Relaxed surfaces of Ca2ScAlO5 (Pnma)

Miller indices refer to the conventional cell with roughly a = 5.5 Å, b = 14.5 Å, c = 5.8 Å. A slab's termination, or an adsorbate's site, needn't be the most stable one. Unless it was free, the lattice is the bulk crystal's, which may come from another functional.

A (001) slab (12 Al, 24 Ca, 60 O and 12 Sc atoms), relaxed in r2SCAN with the first 46 atoms held:
108
Lattice="5.5491 0 0 0 14.405 0 0 0 31.5837" pbc="T T F"
O 0.187 9.336 11.981
O 0.187 12.272 11.981
O 1.915 3.601 12.471
O 1.672 0.282 12.655
O 1.672 6.92 12.655
O 4.447 0.282 13.219
O 4.447 6.92 13.219
O 4.689 3.601 13.404
O 2.961 9.336 13.894
O 2.961 12.272 13.894
Al 2.96 3.601 13.966
Ca 5.357 8.868 14.233
Ca 5.357 12.739 14.233
Sc 2.775 0 14.365
Sc 2.775 7.202 14.365
Ca 0.192 1.666 14.496
Ca 0.192 5.537 14.496
O 2.588 2.133 14.835
O 2.588 5.069 14.835
Al 2.589 10.804 14.764
O 0.86 10.804 15.326
O 1.102 7.485 15.51
O 1.102 14.122 15.51
O 3.877 7.485 16.074
O 3.877 14.122 16.074
O 3.634 10.804 16.258
O 5.362 2.133 16.748
O 5.362 5.069 16.748
Al 5.363 10.804 16.82
Ca 2.967 1.666 17.088
Ca 2.967 5.537 17.088
Sc 0 0 17.219
Sc 0 7.202 17.219
Ca 2.582 8.868 17.35
Ca 2.582 12.739 17.35
Al 0.186 3.601 17.618
O 0.187 9.336 17.69
O 0.187 12.272 17.69
O 1.915 3.601 18.18
O 1.672 0.282 18.365
O 1.672 6.92 18.365
O 4.447 0.282 18.928
O 4.447 6.92 18.928
O 4.689 3.601 19.113
O 2.961 9.336 19.603
O 2.961 12.272 19.603
O 4.739 0.107 7.694
O 4.739 7.096 7.694
O 4.936 3.601 7.997
O 2.602 9.27 8.25
O 2.602 12.337 8.25
Al 3.322 3.601 8.449
Ca 0.223 8.802 8.539
Ca 0.223 12.806 8.539
Sc 3.059 7.3 8.631
Sc 3.059 14.307 8.631
Ca 0.268 1.728 8.772
Ca 0.268 5.475 8.772
O 2.602 2.107 8.902
O 2.602 5.096 8.902
Al 2.524 10.804 9.064
O 0.785 10.804 9.648
O 1.256 7.34 9.853
O 1.256 14.268 9.853
O 3.924 7.532 10.378
O 3.924 14.075 10.378
O 3.581 10.804 10.55
O 5.329 2.136 11.046
O 5.329 5.066 11.046
Al 5.311 10.804 11.121
Ca 2.895 1.606 11.314
Ca 2.895 5.596 11.314
Sc 0.018 0.024 11.512
Sc 0.018 7.179 11.512
Ca 2.573 8.881 11.64
Ca 2.573 12.726 11.64
Al 0.161 3.601 11.918
Al 2.936 3.601 19.666
Ca 5.348 8.881 19.944
Ca 5.348 12.726 19.944
Sc 2.793 0.024 20.072
Sc 2.793 7.179 20.072
Ca 0.12 1.606 20.269
Ca 0.12 5.596 20.269
O 2.554 2.136 20.538
O 2.554 5.066 20.538
Al 2.537 10.804 20.462
O 0.806 10.804 21.033
O 1.15 7.532 21.205
O 1.15 14.075 21.205
O 4.031 7.34 21.731
O 4.031 14.268 21.731
O 3.56 10.804 21.936
Al 5.298 10.804 22.519
O 5.377 2.107 22.682
O 5.377 5.096 22.682
Ca 3.043 1.728 22.812
Ca 3.043 5.475 22.812
Sc 0.285 7.3 22.953
Ca 2.997 8.802 23.045
Ca 2.997 12.806 23.045
Sc 0.285 14.307 22.953
Al 0.548 3.601 23.135
O 5.376 9.27 23.334
O 5.376 12.337 23.334
O 2.162 3.601 23.587
O 1.964 0.107 23.89
O 1.964 7.096 23.89

A (101) slab (20 Al, 40 Ca, 100 O and 20 Sc atoms), relaxed in r2SCAN with the first 72 atoms held:
180
Lattice="7.9616 0 0 0 14.405 0 0 0 34.9161" pbc="T T F"
O 7.607 2.133 13.514
O 7.607 5.069 13.514
Al 7.659 10.804 13.563
Sc 0.113 0 13.708
Sc 4.094 0 13.708
Sc 0.113 7.202 13.708
Sc 4.094 7.202 13.708
Al 0.529 3.601 13.853
O 0.581 9.336 13.902
O 0.581 12.272 13.902
O 6.088 7.485 14.109
Al 4.251 10.804 14.119
O 6.088 14.122 14.109
O 4.301 2.133 14.17
O 4.301 5.069 14.17
O 6.051 10.804 14.411
Ca 6.181 1.666 15.468
Ca 6.181 5.537 15.468
O 0.872 3.601 15.644
O 0.57 0.282 15.69
Ca 2.388 1.666 15.651
Ca 2.388 5.537 15.651
O 0.57 6.92 15.69
O 3.75 7.485 15.705
Ca 1.932 8.868 15.744
Ca 1.932 12.739 15.744
O 3.75 14.122 15.705
O 3.448 10.804 15.751
Ca 6.101 8.868 15.927
Ca 6.101 12.739 15.927
O 6.231 3.601 16.984
O 0.019 9.336 17.225
O 0.019 12.272 17.225
O 6.194 0.282 17.286
Al 0.07 3.601 17.276
O 6.194 6.92 17.286
O 3.739 2.133 17.493
O 3.739 5.069 17.493
Al 3.792 10.804 17.542
Sc 0.226 0 17.687
Sc 4.207 0 17.687
Sc 0.226 7.202 17.687
Sc 4.207 7.202 17.687
Al 4.623 3.601 17.832
O 4.675 9.336 17.881
O 4.675 12.272 17.881
O 0.434 2.133 18.149
O 0.434 5.069 18.149
O 2.22 7.485 18.088
Al 0.383 10.804 18.098
O 2.22 14.122 18.088
O 2.183 10.804 18.391
Ca 2.313 1.666 19.448
Ca 2.313 5.537 19.448
Ca 6.482 1.666 19.63
O 4.966 3.601 19.624
Ca 6.482 5.537 19.63
O 4.664 0.282 19.669
O 4.664 6.92 19.669
O 7.844 7.485 19.685
Ca 6.026 8.868 19.723
O 7.542 10.804 19.73
Ca 6.026 12.739 19.723
O 7.844 14.122 19.685
Ca 2.234 8.868 19.906
Ca 2.234 12.739 19.906
O 2.363 3.601 20.963
O 4.113 9.336 21.204
O 4.113 12.272 21.204
O 2.326 0.282 21.266
Al 4.164 3.601 21.255
O 2.326 6.92 21.266
Ca 5.968 0.566 7.347
O 3.701 0.091 7.6
O 0.229 0.186 7.585
O 0.301 7.001 7.618
O 0.549 3.744 7.749
Ca 6.536 5.593 7.732
O 3.766 7.514 7.675
Ca 1.898 8.77 7.871
Ca 1.931 12.913 7.905
Ca 1.901 5.528 8.046
O 2.83 10.794 8.034
Ca 1.834 1.7 8.078
Ca 5.578 9.026 8.186
O 5.966 3.78 9.125
O 7.652 9.402 9.238
Al 7.741 3.596 9.335
O 5.988 7.027 9.3
O 7.924 12.274 9.317
O 5.976 0.451 9.457
O 3.435 2.225 9.626
O 3.463 5.09 9.622
Sc 4.015 0.05 9.671
Sc 3.991 7.127 9.71
Sc 7.939 7.396 9.728
Al 3.371 10.836 9.708
Sc 7.89 14.257 9.681
Al 4.388 3.63 9.938
O 1.972 14.274 9.909
O 1.999 7.515 9.968
O 4.364 9.388 10.011
O 0.195 5.174 10.072
O 4.084 12.366 10.146
O 0.249 2.158 10.168
Al 0.137 10.811 10.205
O 1.86 10.722 10.719
Ca 2.062 1.659 11.498
Ca 2.008 5.525 11.513
Ca 6.262 1.637 11.627
O 4.377 0.313 11.706
O 4.782 3.629 11.705
Ca 6.267 5.534 11.662
O 4.446 6.934 11.694
O 7.651 7.513 11.71
Ca 5.742 12.738 11.743
O 7.643 14.113 11.706
Ca 5.768 8.897 11.826
O 7.191 10.795 11.789
Ca 2.113 12.802 11.853
Ca 2.051 8.847 11.982
O 2.134 3.62 12.995
O 2.097 0.289 13.32
Al 3.944 3.6 13.3
O 2.098 6.901 13.3
O 3.89 9.318 13.276
O 3.894 12.279 13.266
O 7.863 2.108 21.487
O 7.823 5.091 21.464
Al 7.937 10.791 21.504
Sc 4.315 14.378 21.648
Sc 4.279 7.179 21.688
Sc 0.341 7.261 21.675
Sc 0.325 14.35 21.665
Al 0.754 3.631 21.79
O 0.866 12.267 21.841
O 0.895 9.359 21.875
O 6.291 7.56 22.027
Al 4.576 10.792 22.008
O 4.52 2.105 22.115
O 6.295 14.08 22.103
O 4.533 5.046 22.166
O 6.354 10.825 22.3
Ca 6.404 1.604 23.39
Ca 2.549 1.656 23.438
Ca 6.376 5.721 23.415
O 1.174 3.582 23.539
O 3.997 10.866 23.648
O 0.782 0.228 23.7
O 0.622 6.977 23.682
O 4.002 7.462 23.72
Ca 2.208 12.587 23.679
O 3.865 14.15 23.726
Ca 2.174 8.881 23.889
Ca 2.451 5.619 23.976
Ca 6.148 8.89 23.963
Ca 6.13 12.678 23.965
O 6.446 3.646 24.578
Al 0.212 3.662 25.066
O 6.283 0.285 25.29
Al 4.876 3.695 25.274
O -0.001 9.328 25.277
O 0.05 12.402 25.301
O 4.011 2.231 25.436
O 6.295 6.969 25.351
Al 4.018 10.83 25.462
O 2.275 10.873 25.531
Sc 0.333 0.11 25.6
O 4.061 5.121 25.585
Sc 0.334 7.082 25.663
Sc 4.291 7.332 25.724
Al 0.601 10.843 25.674
Sc 4.286 14.326 25.66
O 0.743 5.088 25.835
O 2.297 7.517 25.826
O 4.738 9.318 25.832
O 4.685 12.388 25.833
O 0.498 2.179 25.919
O 2.339 0.189 26.396
Ca 2.354 2.289 26.92
